Cubic Y3SiN4H from first principles

Y3SiN4H was built from Y3SiN4F (P-43m; itself a randomly generated crystal) by replacing F by H.

GPAW relaxed the cell in PBE, with GPAW's PBE PAW data sets, plane waves to 850 eV, Gaussian smearing of 0.02 eV. That geometry also served for the hybrid PBE0 (VASP) and r2SCAN (Quantum ESPRESSO). A copy was also relaxed with the machine-learned potential PET-MAD-S 1.6.

Computing times, on virtual CPUs of a shared server
Method | k-points | One run
PBE (GPAW) | 5×5×5 | 2.1 min on 2 CPUs
r2SCAN (Quantum ESPRESSO) | 5×5×5 | not given
PBE0 (VASP) | 3×3×3 | not given
PET-MAD-S 1.6 | n/a | under 1 s on 1 CPU
One run is the wall time to compute the 9-atom cell from scratch, at fixed geometry with those k-points, plus any analysis of its bands, orbitals and charges, which differs between methods.

The PBE0 k-mesh misses a band edge, which was reached by a step of 0.20 eV along the PBE bands. In PBE, the conduction edge lies off the points of symmetry and was only roughly located, which at times puts the electron mass 10% or more off.

Band gap (eV): PBE gives 1.80, PBE0 gives 3.65, r2SCAN gives 2.18
Formation energy (eV/atom): PBE gives −1.167, PET-MAD-S 1.6 gives −1.447
Volume per atom (Å³): PBE gives 13.83, PET-MAD-S 1.6 gives 13.66
Bulk modulus (GPa): PBE gives 140, PET-MAD-S 1.6 gives 150
Harmonic-mean electron mass (m_e): PBE gives 1.322
Harmonic-mean hole mass (m_e): PBE gives 1.13
Shear modulus (GPa): PBE gives 24, PET-MAD-S 1.6 gives 49
Debye temperature from elasticity (K): PBE gives 321, PET-MAD-S 1.6 gives 449
Highest TO phonon at Γ (cm⁻¹): PBE gives 854, PET-MAD-S 1.6 gives 864

In PBE the gap is indirect; the valence edge is mainly N p; the conduction edge is mainly Y d.

At 0 K, PBE finds no imaginary vibration at the zone centre.

Cubic, P-43m (No. 215), with a = 4.993 Å
N 4e (0.293, 0.293, 0.293)
H 1a (0, 0, 0)
Si 1b (1/2, 1/2, 1/2)
Y 3d (0, 0, 1/2)

Y has 2 H at 2.50 and 4 N at 2.31 Å; Si has 4 N at 1.79 Å.